Relaxed structures from a DFT study of Zn(iPr)2 adsorbed on hydroxylated α-Al2O3(0001), with 15.3 bridging OH per nm²

They can include metastable forms and reference structures, such as a clean host or a free molecule. Learned potentials proposed many of the starting structures, and made any amorphous part.

The free adsorbate (C6H14Zn), relaxed in r2SCAN+rVV10:
21
C6H14Zn
Zn 0.222 0.454 0.098
C -1.339 0.983 -2.275
C -1.252 1.356 -0.793
C -2.589 1.098 -0.093
H -2.155 1.523 -2.771
H -1.54 -0.084 -2.41
H -0.419 1.212 -2.819
H -1.037 2.431 -0.726
H -2.855 0.037 -0.113
H -3.405 1.638 -0.589
H -2.58 1.411 0.954
C 2.436 -1.401 0.027
C 1.689 -0.467 0.982
C 1.221 -1.229 2.225
H 3.28 -1.889 0.531
H 2.838 -0.875 -0.843
H 1.787 -2.198 -0.345
H 2.388 0.315 1.308
H 0.508 -2.017 1.967
H 0.737 -0.578 2.957
H 2.064 -1.718 2.729

A slab (Al49C6H35O84Zn), relaxed in r2SCAN+rVV10 with the first 35 atoms held:
175
Lattice="12.5758 0 0 -6.2879 10.891 0 0 0 31" pbc="T T F"
Al 0.001 0 5
Al 8.085 1.556 5
Al 3.594 3.112 5
Al -0.897 4.668 5
Al 7.187 6.224 5
Al 2.696 7.78 5
Al -1.796 9.335 5
O 11.002 0.59 5.137
O 1.299 1.069 5.137
O 3.871 1.453 5.137
O 6.511 2.146 5.137
O 9.383 2.625 5.137
O -0.621 3.009 5.137
O 2.019 3.702 5.137
O 4.892 4.181 5.137
O 7.464 4.565 5.137
O -2.472 5.258 5.137
O 0.401 5.737 5.137
O 2.972 6.121 5.137
O 5.612 6.814 5.137
O -4.091 7.293 5.137
O -1.519 7.677 5.137
O 1.121 8.369 5.137
O 3.994 8.848 5.137
O 6.565 9.233 5.137
O -3.37 9.925 5.137
O -0.498 10.404 5.137
O 2.074 10.789 5.137
Al 5.391 1.038 6.002
Al 0.899 2.594 6.002
Al 8.984 4.149 6.002
Al 4.492 5.705 6.002
Al 0.001 7.261 6.002
Al -4.49 8.817 6.002
Al 3.594 10.373 6.002
Al 2.696 0.52 6.282
Al 10.78 2.075 6.281
Al 6.289 3.63 6.281
Al 1.797 5.187 6.282
Al -2.693 6.742 6.28
Al 5.39 8.299 6.28
Al 0.898 9.854 6.28
O 4.275 0.066 7.282
O 6.788 0.559 7.278
O 9.597 0.933 7.278
O -0.215 1.622 7.28
O 2.298 2.115 7.279
O 5.106 2.49 7.28
O 7.869 3.177 7.28
O 10.382 3.67 7.277
O 0.616 4.044 7.279
O 3.378 4.733 7.282
O 5.89 5.229 7.28
O 8.7 5.601 7.278
O -1.114 6.288 7.28
O 1.399 6.782 7.277
O 4.21 7.156 7.281
O 6.969 7.845 7.28
O -3.093 8.338 7.279
O -0.284 8.712 7.278
O 2.478 9.401 7.277
O 4.994 9.894 7.278
O -4.776 10.267 7.281
Al 7.19 6.223 8.143
Al 2.694 7.779 8.148
Al 0 0.001 8.152
Al 8.085 1.554 8.151
Al 3.594 3.11 8.153
Al -0.896 4.666 8.153
Al -1.794 9.334 8.153
Al 5.387 1.037 8.613
Al 0.897 2.594 8.614
Al 8.984 4.147 8.611
Al 4.488 5.707 8.614
Al -0.003 7.26 8.613
Al -4.491 8.819 8.609
Al 3.589 10.377 8.609
O 8.359 0.12 9.463
O 11.189 0.48 9.461
O 1.114 0.961 9.469
O 3.871 1.679 9.466
O 6.693 2.033 9.467
O 9.197 2.518 9.465
O -0.622 3.231 9.465
O 2.205 3.589 9.47
O 4.708 4.081 9.471
O 7.457 4.786 9.457
O -2.286 5.145 9.463
O 0.215 5.631 9.466
O 2.97 6.343 9.462
O 5.801 6.705 9.481
O 8.295 7.189 9.467
O -1.523 7.9 9.463
O 1.304 8.256 9.465
O 3.802 8.742 9.452
O 6.566 9.448 9.471
O -3.188 9.814 9.469
O -0.685 10.298 9.466
Al 2.7 0.518 10.392
Al 10.782 2.072 10.391
Al 6.288 3.626 10.387
Al 1.797 5.185 10.393
Al -2.688 6.738 10.39
Al 5.371 8.304 10.374
Al 0.899 9.85 10.389
Al 12.558 0.02 10.725
Al 8.062 1.573 10.723
Al 3.572 3.134 10.727
Al -0.919 4.688 10.725
Al 7.18 6.224 10.704
Al 2.674 7.795 10.718
Al -1.817 9.353 10.726
O 8.715 5.762 11.546
O 6.936 0.443 11.607
O 9.603 1.099 11.569
O -0.425 1.537 11.632
O 2.448 1.998 11.612
O 5.116 2.667 11.573
O 7.665 3.101 11.619
O -2.05 3.556 11.604
H 8.425 3.708 11.635
O 0.621 4.21 11.57
O 3.169 4.654 11.631
O 6.06 5.127 11.638
O -1.321 6.21 11.624
O 1.551 6.668 11.61
O 4.225 7.328 11.561
O -2.958 8.227 11.597
H 7.572 8.386 11.599
O -0.277 8.876 11.566
O 2.276 9.319 11.62
O 5.129 9.779 11.568
H 3.024 9.941 11.634
O -4.768 10.43 11.577
O -2.218 10.875 11.629
H 4.826 0.595 11.655
H 0.324 2.157 11.661
H 3.916 5.275 11.664
H -0.57 6.827 11.654
O 6.809 7.773 11.653
H 7.314 0.165 12.445
H 2.835 1.721 12.446
H 6.489 4.797 12.434
H 1.931 6.397 12.449
H 9.77 1.343 12.479
H 5.279 2.923 12.481
H -1.686 3.29 12.452
H 0.787 4.462 12.478
H 8.859 5.988 12.467
H 4.348 7.626 12.47
H -2.626 7.952 12.456
H -0.106 9.107 12.478
H 5.341 9.546 12.476
H -4.613 10.704 12.482
Zn 6.543 7.551 13.773
H 4.102 8.771 13.79
H 7.874 4.57 13.912
H -3.547 6.789 14.062
C 4.906 8.479 14.482
H 5.741 10.521 14.463
C 8.097 6.648 14.633
C 7.898 5.143 14.845
H 3.867 6.629 15.042
C 5.363 9.774 15.172
H 6.964 4.938 15.379
H 8.707 4.712 15.452
C 4.266 7.535 15.508
H 4.538 10.246 15.725
H -4.015 8.388 15.89
H 6.16 9.584 15.897
C 8.335 7.323 15.989
H 3.439 8.022 16.044
H 4.989 7.215 16.265
H -3.405 6.858 16.531
H 7.456 7.239 16.635

A slab (Al49C6H35O84Zn), relaxed in r2SCAN+rVV10 with the first 35 atoms held:
175
Lattice="12.5758 0 0 -6.2879 10.891 0 0 0 31" pbc="T T F"
Al 0.001 0 5
Al 8.085 1.556 5
Al 3.594 3.112 5
Al -0.897 4.668 5
Al 7.187 6.224 5
Al 2.696 7.78 5
Al -1.796 9.335 5
O 11.002 0.59 5.137
O 1.299 1.069 5.137
O 3.871 1.453 5.137
O 6.511 2.146 5.137
O 9.383 2.625 5.137
O -0.621 3.009 5.137
O 2.019 3.702 5.137
O 4.892 4.181 5.137
O 7.464 4.565 5.137
O -2.472 5.258 5.137
O 0.401 5.737 5.137
O 2.972 6.121 5.137
O 5.612 6.814 5.137
O -4.091 7.293 5.137
O -1.519 7.677 5.137
O 1.121 8.369 5.137
O 3.994 8.848 5.137
O 6.565 9.233 5.137
O -3.37 9.925 5.137
O -0.498 10.404 5.137
O 2.074 10.789 5.137
Al 5.391 1.038 6.002
Al 0.899 2.594 6.002
Al 8.984 4.149 6.002
Al 4.492 5.705 6.002
Al 0.001 7.261 6.002
Al -4.49 8.817 6.002
Al 3.594 10.373 6.002
Al 2.694 0.521 6.28
Al 10.781 2.075 6.281
Al 6.289 3.631 6.281
Al 1.797 5.187 6.281
Al -2.695 6.74 6.28
Al 5.39 8.299 6.282
Al 0.901 9.854 6.28
O 4.276 0.066 7.278
O 6.79 0.557 7.278
O 9.601 0.93 7.279
O -0.217 1.623 7.279
O 2.297 2.116 7.275
O 5.108 2.488 7.277
O 7.87 3.174 7.281
O 10.381 3.672 7.278
O 0.612 4.048 7.277
O 3.378 4.734 7.277
O 5.891 5.226 7.277
O 8.698 5.601 7.279
O -1.117 6.292 7.282
O 1.397 6.783 7.279
O 4.208 7.156 7.279
O 6.97 7.845 7.281
O -3.094 8.34 7.282
O -0.284 8.713 7.28
O 2.481 9.399 7.281
O 4.996 9.892 7.282
O -4.775 10.267 7.282
Al 3.593 3.112 8.149
Al 7.185 6.222 8.149
Al -1.796 9.338 8.139
Al 0 0.003 8.16
Al 8.091 1.55 8.153
Al -0.899 4.667 8.154
Al 2.697 7.777 8.153
Al 5.392 1.042 8.604
Al 0.893 2.603 8.611
Al 8.981 4.142 8.612
Al 4.486 5.702 8.612
Al -0.003 7.263 8.612
Al -4.493 8.819 8.609
Al 3.6 10.369 8.616
O 8.366 0.115 9.465
O 11.197 0.465 9.473
O 1.107 0.965 9.454
O 3.872 1.676 9.453
O 6.701 2.023 9.466
O 9.205 2.513 9.467
O -0.624 3.239 9.463
O 2.204 3.602 9.453
O 4.707 4.071 9.463
O 7.458 4.775 9.464
O -2.295 5.147 9.466
O 0.206 5.638 9.469
O 2.968 6.345 9.463
O 5.793 6.693 9.469
O 8.288 7.185 9.469
O -1.533 7.906 9.463
O 1.305 8.259 9.467
O 3.814 8.741 9.472
O 6.578 9.442 9.483
O -3.186 9.834 9.475
O -0.68 10.302 9.466
Al 2.683 0.563 10.374
Al 10.798 2.065 10.391
Al 6.288 3.603 10.393
Al 1.792 5.189 10.392
Al -2.71 6.741 10.379
Al 5.397 8.289 10.399
Al 0.911 9.849 10.393
Al 0.013 0.005 10.745
Al 8.079 1.567 10.725
Al 3.573 3.146 10.721
Al -0.93 4.7 10.73
Al 7.143 6.192 10.718
Al 2.678 7.796 10.725
Al -1.797 9.36 10.69
O 2.417 2.027 11.539
O 5.109 2.627 11.548
O 4.126 0.01 11.636
O 6.943 0.438 11.611
H 4.863 0.653 11.589
O 9.618 1.088 11.569
O -0.408 1.538 11.615
H 0.351 2.145 11.646
O 7.666 3.082 11.628
O -2.046 3.555 11.611
O 0.61 4.231 11.57
O 3.166 4.659 11.625
O 6.021 5.071 11.604
O 8.701 5.783 11.564
O -1.353 6.238 11.617
O 1.542 6.675 11.605
O 4.216 7.32 11.572
O -3.018 8.298 11.578
O -0.286 8.873 11.561
O 2.275 9.318 11.629
O 5.183 9.762 11.626
O -4.711 10.544 11.643
H 8.421 3.693 11.655
H 3.915 5.277 11.658
H -0.6 6.851 11.654
O 6.74 7.691 11.659
H 7.586 8.149 11.706
H -4.328 9.662 11.717
H 3.022 9.939 11.656
H 7.319 0.157 12.448
H 2.624 1.774 12.446
H -1.661 3.279 12.447
H 1.907 6.398 12.449
H 9.791 1.328 12.479
H 5.252 2.819 12.476
H 0.794 4.446 12.484
H 6.37 4.803 12.457
H 8.893 5.961 12.485
H 4.381 7.566 12.481
H -2.704 8.08 12.463
H -0.135 9.079 12.484
H 5.558 9.513 12.474
H 3.496 2.624 13.778
Zn -2.556 10.84 13.77
H -1.785 8.326 13.915
H -4.338 8.219 13.965
H 5.904 2 14.25
C 3.712 1.814 14.487
C -2.361 9.016 14.553
C -3.718 8.368 14.855
C 5.13 2.067 15.025
H 1.668 1.835 15.269
H -3.603 7.391 15.347
H 5.218 3.059 15.49
H -4.303 8.994 15.536
C 2.696 1.939 15.626
H -0.548 9.518 15.687
H 5.399 1.336 15.794
C -1.558 9.135 15.855
H 2.772 2.91 16.136
H 2.851 1.17 16.388
H -1.462 8.166 16.364
H -2.045 9.816 16.56

A slab (Al49C6H35O84Zn), relaxed in r2SCAN+rVV10 with the first 35 atoms held:
175
Lattice="12.5758 0 0 -6.2879 10.891 0 0 0 31" pbc="T T F"
Al 0.001 0 5
Al 8.085 1.556 5
Al 3.594 3.112 5
Al -0.897 4.668 5
Al 7.187 6.224 5
Al 2.696 7.78 5
Al -1.796 9.335 5
O 11.002 0.59 5.137
O 1.299 1.069 5.137
O 3.871 1.453 5.137
O 6.511 2.146 5.137
O 9.383 2.625 5.137
O -0.621 3.009 5.137
O 2.019 3.702 5.137
O 4.892 4.181 5.137
O 7.464 4.565 5.137
O -2.472 5.258 5.137
O 0.401 5.737 5.137
O 2.972 6.121 5.137
O 5.612 6.814 5.137
O -4.091 7.293 5.137
O -1.519 7.677 5.137
O 1.121 8.369 5.137
O 3.994 8.848 5.137
O 6.565 9.233 5.137
O -3.37 9.925 5.137
O -0.498 10.404 5.137
O 2.074 10.789 5.137
Al 5.391 1.038 6.002
Al 0.899 2.594 6.002
Al 8.984 4.149 6.002
Al 4.492 5.705 6.002
Al 0.001 7.261 6.002
Al -4.49 8.817 6.002
Al 3.594 10.373 6.002
Al 2.695 0.521 6.28
Al 10.78 2.075 6.281
Al 6.289 3.631 6.28
Al 1.797 5.187 6.282
Al -2.694 6.742 6.281
Al 5.39 8.298 6.281
Al 0.9 9.854 6.281
O 4.273 0.065 7.28
O 6.79 0.558 7.277
O 9.6 0.931 7.279
O -0.215 1.624 7.279
O 2.296 2.115 7.276
O 5.109 2.489 7.274
O 7.871 3.175 7.281
O 10.383 3.671 7.28
O 0.612 4.047 7.279
O 3.379 4.734 7.277
O 5.891 5.226 7.275
O 8.699 5.601 7.28
O -1.118 6.292 7.285
O 1.397 6.783 7.279
O 4.207 7.156 7.278
O 6.971 7.845 7.28
O -3.094 8.341 7.284
O -0.287 8.711 7.281
O 2.48 9.4 7.28
O 4.996 9.893 7.28
O -4.775 10.268 7.279
Al 0.003 0.004 8.146
Al 3.595 3.111 8.149
Al 7.184 6.221 8.147
Al -1.796 9.339 8.149
Al 8.089 1.55 8.152
Al -0.897 4.667 8.155
Al 2.696 7.777 8.153
Al 5.39 1.041 8.608
Al 0.898 2.599 8.615
Al 8.981 4.143 8.611
Al 4.485 5.704 8.611
Al -0.007 7.264 8.614
Al -4.493 8.817 8.609
Al 3.597 10.369 8.614
O 3.875 1.687 9.447
O 8.365 0.117 9.463
O 11.196 0.478 9.464
O 1.111 0.959 9.466
O 6.701 2.026 9.465
O 9.204 2.516 9.469
O -0.621 3.23 9.473
O 2.206 3.605 9.452
O 4.711 4.076 9.463
O 7.458 4.778 9.461
O -2.293 5.144 9.469
O 0.204 5.636 9.47
O 2.968 6.346 9.464
O 5.793 6.694 9.465
O 8.291 7.185 9.47
O -1.535 7.909 9.475
O 1.3 8.258 9.468
O 3.809 8.738 9.463
O 6.576 9.444 9.473
O -3.203 9.825 9.488
O -0.682 10.298 9.459
Al 2.707 0.564 10.394
Al 10.787 2.067 10.393
Al 6.29 3.608 10.393
Al 1.793 5.189 10.392
Al -2.708 6.743 10.377
Al 5.39 8.286 10.398
Al 0.903 9.85 10.39
Al 8.072 1.567 10.724
Al 3.582 3.154 10.72
Al -0.928 4.7 10.731
Al 7.145 6.2 10.713
Al 2.675 7.797 10.725
Al -1.809 9.378 10.714
Al 6.286 10.884 10.706
O 2.428 2.038 11.529
O 4.074 0.002 11.608
O 6.943 0.439 11.606
O 9.617 1.096 11.572
O -0.394 1.517 11.649
H 0.353 2.145 11.633
O 5.112 2.64 11.56
O 7.668 3.085 11.627
O -2.035 3.549 11.619
H 8.422 3.697 11.648
O 0.61 4.229 11.57
O 3.166 4.664 11.625
O 6.026 5.08 11.602
O 8.704 5.777 11.556
O -1.351 6.238 11.622
O 1.538 6.675 11.604
O 4.212 7.324 11.578
O 6.742 7.7 11.642
O -3.012 8.291 11.623
O -0.291 8.879 11.574
O 2.272 9.32 11.623
O 5.151 9.77 11.572
H 3.024 9.935 11.643
H 4.809 0.635 11.659
H 3.909 5.29 11.662
H -0.594 6.848 11.653
H 7.578 8.176 11.693
O -4.767 10.575 11.703
H -4.331 9.731 11.876
H 7.316 0.165 12.447
H 2.587 1.775 12.438
H 1.902 6.402 12.449
H 9.766 1.344 12.485
H 5.259 2.862 12.48
H -1.649 3.282 12.456
H 0.791 4.444 12.485
H 6.38 4.82 12.455
H 8.891 5.941 12.479
H 4.376 7.597 12.482
H -2.641 8.005 12.463
H -0.124 9.139 12.479
H 5.468 9.581 12.463
H 1.564 2.89 13.686
Zn 0.684 0.453 13.803
H 6.109 8.851 13.907
H 3.959 10.189 13.944
H 3.647 1.515 14.15
C 1.546 2.118 14.463
C 6.031 9.747 14.541
C 4.553 10.013 14.847
C 2.985 1.891 14.94
H 3.434 2.814 15.336
H -0.322 2.905 15.305
H 4.088 9.171 15.382
H 10.725 0 15.49
C 0.698 2.659 15.62
H 3.02 1.151 15.745
H -4.758 9.139 15.664
C 6.771 9.4 15.841
H 1.134 3.57 16.055
H 0.613 1.933 16.434
H 6.304 8.552 16.361
H -5.812 10.242 16.541

A slab (Al49C6H35O84Zn), relaxed in r2SCAN+rVV10 with the first 35 atoms held:
175
Lattice="12.5758 0 0 -6.2879 10.891 0 0 0 31" pbc="T T F"
Al 0.001 0 5
Al 8.085 1.556 5
Al 3.594 3.112 5
Al -0.897 4.668 5
Al 7.187 6.224 5
Al 2.696 7.78 5
Al -1.796 9.335 5
O 11.002 0.59 5.137
O 1.299 1.069 5.137
O 3.871 1.453 5.137
O 6.511 2.146 5.137
O 9.383 2.625 5.137
O -0.621 3.009 5.137
O 2.019 3.702 5.137
O 4.892 4.181 5.137
O 7.464 4.565 5.137
O -2.472 5.258 5.137
O 0.401 5.737 5.137
O 2.972 6.121 5.137
O 5.612 6.814 5.137
O -4.091 7.293 5.137
O -1.519 7.677 5.137
O 1.121 8.369 5.137
O 3.994 8.848 5.137
O 6.565 9.233 5.137
O -3.37 9.925 5.137
O -0.498 10.404 5.137
O 2.074 10.789 5.137
Al 5.391 1.038 6.002
Al 0.899 2.594 6.002
Al 8.984 4.149 6.002
Al 4.492 5.705 6.002
Al 0.001 7.261 6.002
Al -4.49 8.817 6.002
Al 3.594 10.373 6.002
Al 2.696 0.519 6.282
Al 10.78 2.075 6.281
Al 6.289 3.63 6.281
Al 1.797 5.187 6.282
Al -2.693 6.742 6.281
Al 5.39 8.299 6.28
Al 0.899 9.854 6.281
O 4.275 0.065 7.281
O 6.788 0.559 7.278
O 9.597 0.933 7.279
O -0.215 1.622 7.281
O 2.298 2.114 7.28
O 5.106 2.49 7.28
O 7.869 3.177 7.281
O 10.382 3.67 7.278
O 0.616 4.044 7.28
O 3.378 4.732 7.281
O 5.89 5.228 7.28
O 8.7 5.6 7.278
O -1.114 6.288 7.28
O 1.399 6.782 7.277
O 4.21 7.155 7.281
O 6.969 7.845 7.281
O -3.094 8.338 7.279
O -0.284 8.712 7.278
O 2.478 9.401 7.277
O 4.994 9.894 7.278
O -4.777 10.267 7.281
Al 7.189 6.223 8.143
Al 2.693 7.778 8.149
Al 0 0.001 8.153
Al 8.085 1.554 8.152
Al 3.594 3.11 8.153
Al -0.896 4.666 8.153
Al -1.794 9.333 8.152
Al 5.387 1.036 8.613
Al 0.897 2.594 8.615
Al 8.984 4.146 8.611
Al 4.488 5.707 8.613
Al -0.003 7.26 8.613
Al -4.492 8.819 8.609
Al 3.589 10.377 8.61
O 8.359 0.12 9.464
O 11.189 0.479 9.464
O 1.113 0.961 9.47
O 3.871 1.678 9.467
O 6.693 2.033 9.468
O 9.196 2.518 9.466
O -0.622 3.231 9.465
O 2.204 3.589 9.47
O 4.708 4.08 9.47
O 7.458 4.784 9.458
O -2.287 5.144 9.464
O 0.215 5.631 9.467
O 2.968 6.343 9.46
O 5.802 6.704 9.479
O 8.294 7.187 9.466
O -1.523 7.899 9.461
O 1.304 8.255 9.466
O 3.802 8.742 9.452
O 6.566 9.447 9.475
O -3.188 9.815 9.467
O -0.685 10.297 9.467
Al 2.699 0.517 10.393
Al 10.781 2.072 10.391
Al 6.287 3.624 10.386
Al 1.798 5.185 10.394
Al -2.688 6.737 10.391
Al 5.372 8.303 10.374
Al 0.899 9.849 10.391
Al 12.556 0.02 10.729
Al 8.061 1.573 10.724
Al 3.571 3.132 10.726
Al -0.918 4.688 10.725
Al 7.178 6.222 10.703
Al 2.676 7.795 10.72
Al -1.817 9.352 10.724
O 4.232 7.324 11.546
O 6.934 0.442 11.607
O 9.602 1.1 11.571
O -0.425 1.537 11.632
O 2.448 1.997 11.612
O 5.115 2.666 11.573
O 7.663 3.1 11.624
O -2.048 3.555 11.605
H 8.423 3.708 11.642
O 0.622 4.212 11.572
O 3.172 4.653 11.629
O 6.062 5.122 11.643
O 8.709 5.76 11.555
O -1.324 6.21 11.624
O 1.555 6.669 11.613
O -2.963 8.226 11.583
H 7.583 8.379 11.583
O -0.278 8.874 11.566
O 2.276 9.319 11.621
O 5.124 9.778 11.574
H 3.023 9.941 11.633
O -4.77 10.433 11.58
O -2.22 10.872 11.629
H 4.824 0.591 11.659
H 0.324 2.156 11.661
H 3.92 5.273 11.654
H -0.578 6.832 11.657
O 6.814 7.774 11.653
H 7.31 0.163 12.446
H 2.835 1.72 12.446
H -1.677 3.288 12.449
H 6.508 4.775 12.421
H 9.764 1.358 12.478
H 5.269 2.929 12.48
H 0.787 4.468 12.478
H 8.848 6.015 12.469
H 1.931 6.404 12.456
H 4.376 7.576 12.463
H -2.667 7.968 12.459
H -0.114 9.102 12.481
H 5.318 9.551 12.487
H -4.618 10.713 12.483
Zn 6.662 7.645 13.8
H 4.132 8.603 13.88
H 3.976 6.075 14.048
H -3.383 6.842 13.972
H -3.366 9.341 14.072
C 4.837 8.052 14.523
C -4.123 7.344 14.615
C 4.161 6.728 14.908
C -3.54 8.722 14.959
H 3.197 6.897 15.41
H -2.58 8.636 15.49
H 5.44 9.906 15.533
H 4.782 6.159 15.607
H -4.211 9.282 15.619
H 7.99 5.475 15.663
C 5.026 8.922 15.773
C 8.338 6.489 15.881
H 4.076 9.084 16.299
H -3.275 6.4 16.403
H 5.709 8.453 16.488
H 7.631 6.924 16.593

The free adsorbate (C6H14Zn), relaxed in r2SCAN+rVV10:
21
C6H14Zn
Zn 0.063 0.071 -0.481
C 2.568 -0.461 0.855
C 1.764 -0.865 -0.383
C 1.582 -2.384 -0.435
H 3.536 -0.976 0.883
H 2.045 -0.724 1.779
H 2.77 0.612 0.89
H 2.334 -0.562 -1.271
H 1.007 -2.75 0.422
H 2.551 -2.899 -0.408
H 1.064 -2.713 -1.339
C -1.506 2.466 -0.11
C -1.641 1.006 -0.552
C -2.72 0.292 0.265
H -2.468 2.99 -0.182
H -0.787 3.022 -0.715
H -1.184 2.542 0.932
H -1.952 0.998 -1.605
H -2.46 0.254 1.327
H -2.886 -0.735 -0.067
H -3.681 0.817 0.194
